Relaxed structures from a DFT study of interstitial H in amorphous In-Ga-Zn oxide (In:Ga:Zn = 2:1:3)

They can include metastable forms and reference structures, such as a clean host or a free molecule. Learned potentials proposed many of the starting structures, and made any amorphous part.

A periodic cell (Ga12HIn24O90Zn36, charge -1), relaxed in r2SCAN:
163
Lattice="12.5601 0 0 0 12.5601 0 0 0 12.5601" pbc="T T T"
In 8.716 2.825 0.217
O 11.89 3.665 0.154
O 12.504 0.882 0.255
Zn 10.973 5.408 0.323
O 1.08 10.915 0.348
O 5.473 2.096 0.405
O 9.047 5.085 0.38
Zn 2.973 8.247 0.445
In 9.218 9.705 0.42
Ga 6.187 0.437 0.55
O 7.944 0.683 0.785
O 10.218 1.692 1.142
In 3.452 2.276 1.068
Zn 12.447 7.965 1.225
O 7.122 9.946 1.171
O 10.246 11.575 1.158
In 3.071 11.304 1.286
O 1.612 3.323 1.466
O 6.783 6.601 1.522
O 12.21 6.079 1.621
O 3.799 5.257 1.667
Zn 12.364 11.471 1.748
In 12.251 2.272 1.837
O 1.81 7.623 1.842
O 5.268 11.964 1.768
O 7.731 3.5 2.009
Ga 8.047 5.3 2.007
In 1.733 5.478 2.02
Ga 9.127 0.292 2.153
Zn 7.461 8.248 2.3
O 9.317 8.923 2.382
O 12.347 9.549 2.413
O 2.681 0.231 2.72
Zn 5.196 6.123 2.653
O 3.428 9.773 2.813
Ga 6.408 10.872 2.822
O 12.366 0.419 2.998
O 4.508 2.459 2.974
Zn 11.085 5.766 3.222
O 9.17 6.135 3.161
Zn 6.316 3.268 3.282
O 11.601 3.792 3.3
O 8.014 11.706 3.299
Zn 4.438 0.523 3.416
Ga 10.842 9.046 3.396
In 1.599 9.091 3.526
O 6.474 9.225 3.746
O 9.577 1.118 3.765
Zn 3.172 3.361 4.015
O 1.873 4.911 4.037
O 6.42 5.176 3.993
O 11.489 7.475 4.077
Zn 10.011 2.941 4.158
O 4.301 6.988 4.187
Zn 4.552 8.968 4.18
Zn 10.987 12.435 4.299
O 5.52 11.89 4.397
In 1.434 0.091 4.487
O 10.61 10.507 4.521
Zn 8.699 10.21 4.591
O 1.738 2.185 4.668
O 1.04 10.645 4.702
O 6.908 2.378 4.885
Zn 2.601 6.37 5.007
In 7.332 0.313 5.105
In 0.347 3.696 5.073
In 8.352 6.284 5.083
O 9.1 4.281 5.248
O 1.705 8.003 5.397
O 8.68 8.432 5.512
In 5.206 5.643 5.674
O 4.004 3.7 5.785
Zn 12.375 7.461 5.769
O 11.184 2.808 5.895
O 12.107 12.493 5.941
Zn 12.2 10.518 6.037
O 2.869 0.056 6.119
O 4.645 9.471 6.131
O 7.662 10.986 6.099
O 12.34 5.559 6.181
Zn 4.659 11.736 6.237
Zn 5.537 2.691 6.328
Zn 8.246 2.798 6.27
In 6.753 9.021 6.38
O 8.857 0.925 6.502
Zn 2.715 2.106 6.513
O 6.732 6.83 6.461
O 5.802 0.878 6.734
Zn 10.78 1.069 6.703
O 3.447 6.349 6.876
O 11.618 8.848 6.915
In 10.514 4.511 6.966
O 1.185 3.385 7.063
O 9.36 6.254 7.072
Zn 9.795 8.173 7.151
In 3.002 8.506 7.211
O 5.88 4.438 7.535
O 1.644 10.048 7.745
Zn 8.403 11.862 7.673
In 1.094 5.299 7.894
O 8.693 3.599 7.984
Zn 4.143 4.885 8.142
In 7.625 5.571 8.224
In 2.362 12.003 8.18
O 4.582 11.658 8.32
O 2.606 1.583 8.385
O 7.076 9.556 8.375
O 10.201 11.341 8.434
Zn 0.268 8.894 8.484
Zn 5.766 0.708 8.638
O 10.887 1.593 8.606
In 0.409 2.242 8.665
O 11.779 4.395 8.743
O 1.227 7.178 8.74
Zn 5.34 10.093 9.049
O 0.443 0.128 9.141
O 7.657 0.419 9.097
O 9.367 8.378 9.094
O 3.839 8.723 9.163
O 2.689 4.663 9.252
In 8.962 2.157 9.537
Ga 11.175 12.51 9.529
Ga 10.088 9.998 9.64
O 6.672 6.853 9.682
Zn 3.113 2.756 9.886
O 8.942 5.53 9.908
O 4.912 1.844 10.049
Ga 7.636 8.586 9.953
O 11.716 9.184 10.01
Ga 10.599 4.78 10.13
Zn 4.936 7.533 10.301
O 2.698 11.611 10.298
O 1.176 2.355 10.629
Zn 2.928 9.716 10.621
O 6.022 9.174 10.739
In 1.562 6.604 10.767
Zn 7.93 12.14 10.836
Zn 4.258 0.102 10.909
O 9.773 0.528 10.86
Zn 10.403 7.659 10.88
O 10.181 3.216 10.988
O 8.821 10.393 10.96
O 7.554 2.53 11.083
O 11.474 6.103 11.107
O 11.742 11.536 11.148
Ga 5.775 2.928 11.327
In 1.225 0.193 11.352
O 1.44 8.635 11.443
In 7.653 5.976 11.527
O 6.036 12.003 11.539
O 5.959 4.762 11.579
O 3.627 6.938 11.599
O 8.537 7.892 11.653
Ga 12.532 9.853 11.657
O 3.45 3.502 11.821
In 1.3 4.02 11.866
H 11.319 3.224 12.004
Zn 4.255 5.25 12.35
Ga 10.792 0.293 12.394
Zn 5.798 10.097 12.366
O 3.094 0.512 12.498
O 11.198 8.816 12.528
O 3.854 9.879 12.464

A periodic cell (Ga12HIn24O90Zn36, charge -1), relaxed in HSE06:
163
Lattice="12.5601 0 0 0 12.5601 0 0 0 12.5601" pbc="T T T"
O 11.886 3.663 0.147
O 12.498 0.886 0.244
In 8.716 2.836 0.223
Zn 10.957 5.397 0.335
O 5.455 2.099 0.4
O 9.022 5.088 0.396
In 9.225 9.723 0.438
O 1.074 10.908 0.36
Zn 2.977 8.237 0.451
Ga 6.185 0.448 0.559
O 7.937 0.697 0.802
In 3.442 2.315 1.05
O 10.218 1.702 1.127
Zn 12.455 7.957 1.22
O 7.129 9.966 1.175
O 10.243 11.589 1.175
In 3.068 11.297 1.287
O 1.594 3.331 1.442
O 6.771 6.613 1.524
O 3.752 5.258 1.614
O 12.204 6.074 1.632
In 12.249 2.264 1.829
O 1.809 7.606 1.846
Zn 12.354 11.445 1.763
O 5.276 11.971 1.776
O 7.719 3.494 1.993
Ga 8 5.295 2.023
In 1.717 5.464 2.035
Ga 9.128 0.318 2.158
Zn 7.452 8.262 2.29
O 9.324 8.906 2.368
O 12.344 9.506 2.44
Zn 5.154 6.105 2.598
O 2.663 0.165 2.75
O 3.42 9.764 2.803
Ga 6.431 10.895 2.823
O 12.378 0.419 2.983
O 4.453 2.451 2.975
Zn 6.289 3.223 3.247
Zn 11.073 5.755 3.216
O 9.144 6.116 3.166
O 11.622 3.788 3.303
O 8.016 11.744 3.319
Zn 4.417 0.505 3.399
Ga 10.827 9.025 3.41
In 1.61 9.098 3.526
O 9.609 1.146 3.746
O 6.503 9.256 3.752
O 6.305 5.1 3.908
O 1.883 4.905 4.048
Zn 3.165 3.344 4.083
O 4.323 7.02 4.134
O 11.386 7.445 4.143
Zn 10.015 2.97 4.157
Zn 4.578 8.991 4.164
Zn 10.997 12.454 4.285
O 5.518 11.904 4.403
In 1.423 0.077 4.496
O 10.617 10.517 4.494
Zn 8.713 10.265 4.614
O 1.708 2.168 4.682
O 1.026 10.639 4.694
O 6.92 2.372 4.866
Zn 2.645 6.38 4.984
In 7.301 0.321 5.131
In 0.344 3.688 5.092
In 8.514 6.376 5.12
O 9.104 4.323 5.262
O 1.713 7.996 5.369
In 5.302 5.742 5.61
O 8.742 8.494 5.551
Zn 12.401 7.441 5.766
O 11.162 2.826 5.889
O 3.921 3.643 5.916
O 12.088 12.493 5.936
Zn 12.174 10.515 6.012
O 2.84 0.029 6.141
O 4.675 9.468 6.125
O 7.662 11.011 6.119
O 12.357 5.538 6.206
Zn 4.651 11.764 6.245
Zn 5.57 2.728 6.293
Zn 8.263 2.81 6.254
O 6.833 6.87 6.384
In 6.782 9.047 6.368
O 8.86 0.932 6.48
Zn 2.68 2.059 6.54
O 5.792 0.907 6.736
Zn 10.785 1.091 6.707
O 3.565 6.409 6.787
O 11.656 8.842 6.919
In 10.512 4.504 6.982
O 1.118 3.335 7.096
O 9.401 6.271 7.113
Zn 9.833 8.205 7.207
In 3.044 8.509 7.191
O 5.925 4.482 7.4
Zn 8.436 11.898 7.677
Zn 4.037 4.75 7.847
O 1.694 10.019 7.772
O 8.701 3.588 7.986
In 1.01 5.239 7.967
In 7.626 5.562 8.201
In 2.378 11.972 8.209
O 4.594 11.662 8.331
O 2.588 1.538 8.413
O 7.074 9.515 8.365
Zn 0.296 8.874 8.491
O 10.196 11.336 8.466
Zn 5.775 0.714 8.637
O 10.904 1.583 8.616
In 0.428 2.175 8.688
O 1.234 7.133 8.745
O 11.724 4.409 8.761
Zn 5.353 10.082 9.033
O 7.67 0.436 9.103
O 2.711 4.615 9.148
O 9.375 8.403 9.131
O 0.442 0.089 9.178
O 3.844 8.727 9.154
In 8.974 2.166 9.55
Ga 11.172 12.505 9.549
O 6.673 6.838 9.659
Ga 10.097 10.014 9.695
Zn 3.115 2.769 9.872
O 8.897 5.501 9.902
Ga 7.627 8.551 9.941
O 11.731 9.193 10.012
O 4.917 1.856 10.053
Ga 10.56 4.793 10.146
Zn 4.939 7.528 10.265
O 2.705 11.612 10.327
O 1.169 2.349 10.633
Zn 2.941 9.711 10.632
O 6.032 9.17 10.733
In 1.589 6.611 10.766
Zn 7.936 12.159 10.846
Zn 4.254 0.127 10.934
O 9.788 0.543 10.863
Zn 10.397 7.678 10.908
O 10.162 3.228 11.001
O 8.845 10.422 11.011
O 7.563 2.515 11.097
O 11.424 6.102 11.127
O 11.723 11.524 11.168
Ga 5.792 2.926 11.327
In 1.228 0.188 11.371
O 1.441 8.631 11.446
In 7.653 5.971 11.524
O 5.969 4.755 11.587
O 3.63 6.948 11.576
O 8.515 7.887 11.646
O 6.035 12.018 11.55
Ga 12.533 9.852 11.659
O 3.422 3.508 11.806
In 1.278 4.021 11.847
H 11.31 3.231 12.006
Zn 4.241 5.248 12.304
Ga 10.79 0.292 12.402
Zn 5.809 10.103 12.354
O 3.083 0.525 12.527
O 11.199 8.825 12.534
O 3.86 9.876 12.481

A periodic cell (Ga12In24O90Zn36), relaxed in r2SCAN:
162
Lattice="12.5601 0 0 0 12.5601 0 0 0 12.5601" pbc="T T T"
In 9.189 3.099 0.13
O 12.541 1.14 0.158
Zn 10.802 5.554 0.318
Zn 2.902 8.183 0.347
O 5.43 2.04 0.424
In 9.121 9.763 0.436
O 1.01 10.84 0.429
Ga 6.113 0.35 0.546
O 11.471 3.731 0.502
O 8.834 5.171 0.52
O 7.899 0.152 0.626
O 10.111 1.517 1.117
In 3.349 2.213 1.067
O 10.329 11.517 1.13
Zn 12.408 7.976 1.156
O 7.009 9.833 1.207
In 3.052 11.222 1.263
O 6.633 6.568 1.404
O 1.438 3.219 1.597
O 3.558 5.133 1.553
O 12.035 6.164 1.686
O 1.742 7.559 1.73
Zn 12.251 11.265 1.845
O 5.218 11.888 1.798
In 12.017 2.245 1.983
O 7.864 3.273 2.026
In 1.513 5.408 1.961
Ga 9.051 0.233 2.081
Ga 7.739 5.113 2.207
Zn 7.431 8.141 2.315
O 9.273 8.83 2.3
Zn 4.963 6.058 2.416
O 12.255 9.355 2.538
O 2.618 0.13 2.694
O 3.42 9.675 2.758
Ga 6.408 10.8 2.826
O 12.29 0.341 2.94
O 4.401 2.33 2.942
Zn 6.258 2.976 3.078
O 8.914 6.146 3.138
Zn 10.85 5.71 3.168
O 8.001 11.66 3.313
Zn 4.355 0.396 3.424
O 11.406 3.8 3.388
Ga 10.684 8.941 3.443
O 6.199 4.935 3.534
In 1.595 9.06 3.491
O 9.477 1.119 3.735
O 6.479 9.164 3.815
Zn 3.056 3.333 3.902
O 1.771 4.89 3.978
O 4.294 6.91 4.07
Zn 4.531 8.89 4.131
Zn 9.8 2.969 4.233
Zn 10.897 12.46 4.245
O 10.942 7.338 4.338
In 1.374 0.078 4.442
O 5.533 11.873 4.421
O 10.591 10.503 4.46
O 1.635 2.16 4.592
O 1.032 10.63 4.66
Zn 8.722 10.375 4.773
O 6.896 2.418 4.857
Zn 2.599 6.32 4.906
In 0.255 3.691 5.034
In 7.325 0.366 5.099
In 8.737 6.536 5.154
O 1.607 7.919 5.284
O 9.03 4.407 5.363
In 5.308 5.524 5.391
O 3.99 3.714 5.62
Zn 12.296 7.451 5.729
O 8.707 8.603 5.666
O 12.032 12.508 5.847
O 11.105 2.857 5.941
Zn 12.152 10.541 5.951
O 2.881 0.076 6.055
O 12.28 5.552 6.135
O 4.572 9.399 6.073
Zn 5.438 2.638 6.21
O 6.803 6.751 6.196
O 7.602 11.079 6.217
Zn 4.683 11.751 6.242
In 6.678 9.013 6.253
Zn 2.735 2.085 6.417
Zn 8.14 2.916 6.357
O 8.795 1.058 6.539
Zn 10.74 1.086 6.658
O 5.8 0.905 6.769
O 3.397 6.301 6.75
O 1.276 3.395 6.934
O 11.626 8.9 6.878
In 10.503 4.55 7.069
In 2.949 8.427 7.162
O 9.4 6.363 7.275
Zn 9.816 8.328 7.287
O 5.846 4.443 7.356
In 1.185 5.328 7.693
O 1.733 10.039 7.731
Zn 8.373 12.036 7.734
Zn 4.119 4.881 7.972
In 7.496 5.635 8.022
O 8.619 3.774 8.096
In 2.39 12.024 8.118
O 2.723 1.645 8.339
O 6.888 9.2 8.296
O 4.617 11.625 8.303
Zn 0.262 9.021 8.439
O 10.164 11.413 8.416
O 10.899 1.659 8.533
In 0.459 2.205 8.465
O 1.221 7.25 8.492
O 11.974 4.408 8.637
Zn 5.759 0.741 8.681
O 0.425 0.081 8.778
Zn 5.285 9.999 8.983
O 7.654 0.508 9.212
O 2.731 4.804 9.217
O 9.33 8.517 9.167
O 3.806 8.56 9.153
Ga 11.241 0.02 9.439
In 9.028 2.224 9.543
Ga 10.036 10.155 9.702
O 6.856 6.648 9.77
Zn 3.066 2.803 9.93
Ga 7.597 8.508 9.937
O 11.692 9.289 9.961
O 4.946 1.918 10.116
O 2.673 11.611 10.245
Ga 11.375 4.728 10.327
Zn 4.974 7.429 10.266
O 1.104 2.152 10.448
In 1.846 6.623 10.395
Zn 2.944 9.717 10.542
O 5.978 9.071 10.712
O 9.934 0.59 10.815
O 10.245 3.381 10.775
Zn 4.228 0.131 10.877
Zn 10.394 7.877 10.895
O 10.413 6.067 11.034
O 8.84 10.55 11.041
O 11.922 11.62 11.087
Zn 7.987 12.354 11.058
O 0.485 5.238 11.179
O 7.747 2.47 11.258
O 1.451 8.59 11.309
In 1.242 0.143 11.362
Ga 5.98 2.854 11.395
O 3.614 6.801 11.537
O 5.918 11.953 11.506
O 5.869 4.69 11.625
Ga 0.016 9.85 11.607
O 8.409 7.995 11.678
O 3.017 3.413 11.859
In 7.416 6.152 11.909
In 0.771 3.334 12.086
Zn 4.055 5.017 12.245
Zn 5.77 10.067 12.32
Ga 10.885 0.287 12.373
O 3.809 9.809 12.406
O 3.066 0.444 12.497
O 11.204 8.871 12.482
